Relaxed surfaces of RhSnCl5 (P212121)

Miller indices refer to the conventional cell with roughly a = 12.5 Å, b = 10.3 Å, c = 6.8 Å. A slab's termination, or an adsorbate's site, needn't be the most stable one. Unless it was free, the lattice is the bulk crystal's, which may come from another functional.

A (110) slab (40 Cl, 8 Rh and 8 Sn atoms), relaxed in r2SCAN:
56
Lattice="6.8443 0 0 0 16.2007 0 0 0 30.4245" pbc="T T F"
Cl 0.024 2.929 7.192
Cl 0.026 6.53 8.011
Cl 3.002 4.454 8.756
Sn 0.581 4.444 8.852
Cl 0.02 15.737 9.28
Cl 3.41 8.212 9.483
Cl 5.1 11.675 9.611
Cl 1.667 12.281 9.592
Cl 5.158 2.44 10.629
Sn 6.261 14.488 11.141
Cl 3.842 14.605 11.089
Cl 1.76 2.312 11.224
Rh 3.38 12.035 11.181
Rh 6.803 12.019 11.192
Rh 0.04 3.912 11.266
Rh 3.462 3.932 11.256
Cl 5.183 5.532 11.301
Cl 0.422 9.451 11.255
Sn 2.841 9.566 11.274
Cl 1.735 5.405 11.894
Cl 5.086 11.776 12.775
Cl 1.681 12.38 12.757
Cl 6.78 15.813 12.97
Cl 3.415 8.363 13.173
Sn 4.003 3.41 13.669
Cl 6.422 3.374 13.789
Cl 3.414 1.336 14.535
Cl 0.035 9.512 15.093
Cl 3.457 4.933 15.332
Cl 6.836 13.11 15.89
Cl 2.999 11.071 16.636
Sn 0.581 11.036 16.755
Cl 6.837 6.082 17.252
Cl 3.358 14.833 17.454
Cl 1.664 2.669 17.65
Cl 5.103 2.065 17.667
Cl 5.157 9.04 18.531
Cl 1.761 8.913 19.123
Rh 3.38 2.426 19.233
Rh 6.802 2.411 19.244
Sn 6.263 4.879 19.15
Cl 3.844 4.994 19.17
Rh 0.04 10.513 19.169
Rh 3.462 10.533 19.159
Cl 5.182 12.133 19.201
Cl 0.42 16.041 19.335
Sn 2.839 16.158 19.283
Cl 1.736 12.006 19.795
Cl 5.089 2.165 20.833
Cl 1.678 2.77 20.813
Cl 6.832 6.233 20.942
Cl 3.442 14.909 21.145
Sn 4.003 10.001 21.573
Cl 6.425 9.991 21.668
Cl 3.448 7.916 22.413
Cl 3.447 11.516 23.233

A (120) slab (60 Cl, 12 Rh and 12 Sn atoms), relaxed in r2SCAN with the first 57 atoms held:
84
Lattice="6.8443 0 0 0 27.0279 0 0 0 33.2402" pbc="T T F"
Cl 1.766 9.101 11.84
Cl 3.387 15.254 11.938
Rh 3.466 10.641 12.349
Rh 0.044 10.615 12.357
Cl 6.809 6.002 12.767
Cl 5.188 12.154 12.866
Cl 0.035 26.344 12.939
Cl 5.105 18.507 13.131
Cl 1.657 19.089 13.296
Cl 1.739 11.859 13.393
Cl 0.42 15.886 14.034
Cl 0.007 22.462 13.978
Sn 2.838 16.005 14.062
Sn 4.006 9.428 14.499
Cl 6.425 9.364 14.603
Cl 3.416 7.192 14.703
Rh 3.378 18.381 14.73
Rh 6.8 18.357 14.743
Cl 6.838 2.518 14.77
Cl 3.003 0.346 14.871
Sn 0.584 0.282 14.974
Sn 6.26 20.734 15.411
Cl 3.842 20.852 15.439
Cl 3.429 14.276 15.495
Cl 5.161 24.88 16.08
Cl 5.079 17.65 16.177
Cl 1.683 18.232 16.342
Cl 3.457 10.395 16.534
Cl 1.766 24.584 16.608
Cl 3.387 3.709 16.706
Rh 0.044 26.098 17.125
Rh 3.466 26.124 17.117
Cl 6.809 21.485 17.535
Cl 5.188 0.61 17.634
Cl 0.035 14.799 17.707
Cl 5.105 6.962 17.899
Cl 1.657 7.544 18.064
Cl 1.739 0.314 18.161
Cl 0.007 10.917 18.746
Cl 0.42 4.342 18.802
Sn 2.838 4.46 18.83
Sn 4.006 24.912 19.267
Cl 6.425 24.848 19.371
Rh 3.378 6.837 19.498
Rh 6.8 6.813 19.511
Cl 6.838 18.002 19.538
Cl 3.416 22.676 19.471
Cl 3.003 15.83 19.639
Sn 0.584 15.766 19.742
Sn 6.26 9.189 20.179
Cl 3.842 9.308 20.207
Cl 3.429 2.732 20.263
Cl 5.161 13.335 20.848
Cl 5.079 6.105 20.945
Cl 1.683 6.687 21.11
Cl 3.457 25.878 21.302
Cl 1.766 13.04 21.376
Cl 3.417 26.749 7.219
Cl 0.04 10.858 8.172
Cl 5.116 2.998 8.361
Cl 1.685 3.582 8.521
Cl 0.019 6.976 9.211
Cl 0.435 0.403 9.284
Sn 2.857 0.486 9.332
Rh 3.397 2.875 9.967
Rh 6.82 2.864 9.973
Cl 0.018 14.067 9.999
Cl 3.006 11.881 10.119
Sn 0.584 11.83 10.202
Sn 6.278 5.243 10.641
Cl 3.859 5.365 10.644
Cl 3.403 25.803 10.792
Cl 5.162 9.396 11.313
Cl 5.103 2.162 11.413
Cl 1.698 2.748 11.575
Rh 0.044 14.553 21.896
Rh 3.467 14.568 21.892
Cl 6.815 9.931 22.304
Cl 5.18 16.09 22.41
Cl 1.747 15.792 22.936
Sn 4.007 13.336 24.036
Cl 6.429 13.303 24.123
Cl 3.453 11.096 24.219
Cl 3.451 14.296 26.068

A (010) slab (40 Cl, 8 Rh and 8 Sn atoms), relaxed in r2SCAN:
56
Lattice="6.8443 0 0 0 12.4906 0 0 0 37.3681" pbc="T T F"
Cl 3.425 1.227 7.165
Cl 0.432 1.104 9.323
Sn 2.854 1.155 9.408
Cl 5.113 3.85 9.453
Cl 1.682 4.332 9.822
Cl 3.396 11.514 10.13
Rh 3.394 3.132 10.893
Rh 6.817 3.118 10.894
Cl 0.028 7.211 11.777
Cl 5.1 1.925 11.965
Cl 1.695 2.404 12.335
Cl 0.028 11.187 12.322
Sn 6.272 5.062 12.419
Cl 3.854 5.184 12.453
Cl 3.002 11.396 14.498
Sn 0.583 11.302 14.569
Cl 6.789 4.936 14.676
Cl 5.161 8.631 14.663
Cl 1.764 8.156 15.039
Cl 0 0.958 15.232
Rh 0.044 9.359 16.094
Rh 3.466 9.384 16.096
Cl 3.415 5.297 16.961
Cl 5.187 10.587 17.152
Cl 3.385 1.315 17.496
Cl 1.739 10.112 17.527
Sn 4.005 7.443 17.622
Cl 6.424 7.343 17.69
Cl 0.42 1.098 19.678
Sn 2.839 1.197 19.746
Cl 5.105 3.866 19.841
Cl 3.459 7.561 19.872
Cl 1.658 4.342 20.216
Cl 3.43 11.542 20.407
Rh 3.379 3.139 21.272
Rh 6.801 3.114 21.274
Cl 0 7.203 22.136
Cl 5.08 1.911 22.329
Cl 1.683 2.386 22.705
Cl 0.055 11.181 22.692
Sn 6.261 5.056 22.799
Cl 3.842 5.151 22.87
Sn 0.572 11.307 24.949
Cl 2.99 11.429 24.915
Cl 6.816 4.941 25.046
Cl 5.15 8.65 25.033
Cl 1.744 8.17 25.403
Cl 6.816 0.966 25.591
Rh 0.028 9.363 26.474
Rh 3.45 9.377 26.475
Cl 3.448 5.269 27.238
Cl 5.163 10.577 27.546
Cl 1.731 10.095 27.915
Cl 6.412 7.349 28.045
Sn 3.99 7.4 27.96
Cl 3.419 7.473 30.203

A (210) slab (40 Cl, 8 Rh and 8 Sn atoms), relaxed in r2SCAN with the first 29 atoms held:
56
Lattice="6.8443 0 0 0 24.1206 0 0 0 29.322" pbc="T T F"
Cl 5.079 17.186 11.795
Cl 5.188 10.798 12.387
Cl 0.007 4.463 12.513
Cl 5.161 7.656 12.771
Rh 0.044 9.256 12.89
Rh 3.466 9.272 12.868
Cl 1.739 10.872 12.987
Cl 3.429 14.066 13.246
Cl 1.766 7.731 13.372
Cl 1.657 1.342 13.964
Cl 5.105 0.776 14.176
Cl 6.838 19.463 14.292
Cl 3.842 4.033 14.644
Sn 6.26 3.921 14.692
Cl 0.035 15.798 14.717
Cl 3.387 21.569 15.145
Sn 4.006 9.572 15.319
Cl 6.425 9.581 15.44
Rh 3.378 1.623 15.539
Rh 6.8 1.611 15.563
Cl 3.003 17.773 15.661
Sn 0.584 17.783 15.782
Cl 6.809 5.785 15.956
Cl 3.457 11.556 16.384
Sn 2.838 23.433 16.41
Cl 0.42 23.322 16.457
Cl 3.416 7.892 16.809
Cl 1.683 2.458 16.925
Cl 5.079 1.892 17.137
Cl 6.842 19.875 7.24
Cl 1.66 16.669 8.617
Cl 5.097 16.099 8.826
Cl 0.005 10.618 8.935
Cl 3.833 19.334 9.317
Cl 0.045 6.954 9.392
Sn 6.253 19.257 9.392
Cl 3.396 12.76 9.796
Rh 3.375 16.931 10.202
Rh 6.798 16.926 10.217
Cl 3.004 8.948 10.332
Sn 0.583 8.951 10.436
Cl 6.762 21.083 10.726
Cl 0.419 14.509 11.096
Sn 2.84 14.614 11.068
Cl 1.677 17.757 11.59
Cl 5.181 19.602 17.747
Cl 5.166 16.458 18.109
Rh 0.042 18.061 18.236
Rh 3.465 18.071 18.223
Cl 1.743 19.672 18.349
Cl 3.413 22.895 18.592
Cl 1.757 16.526 18.711
Sn 4.007 18.374 20.677
Cl 6.429 18.347 20.775
Cl 3.49 20.38 21.709
Cl 3.428 16.716 22.184
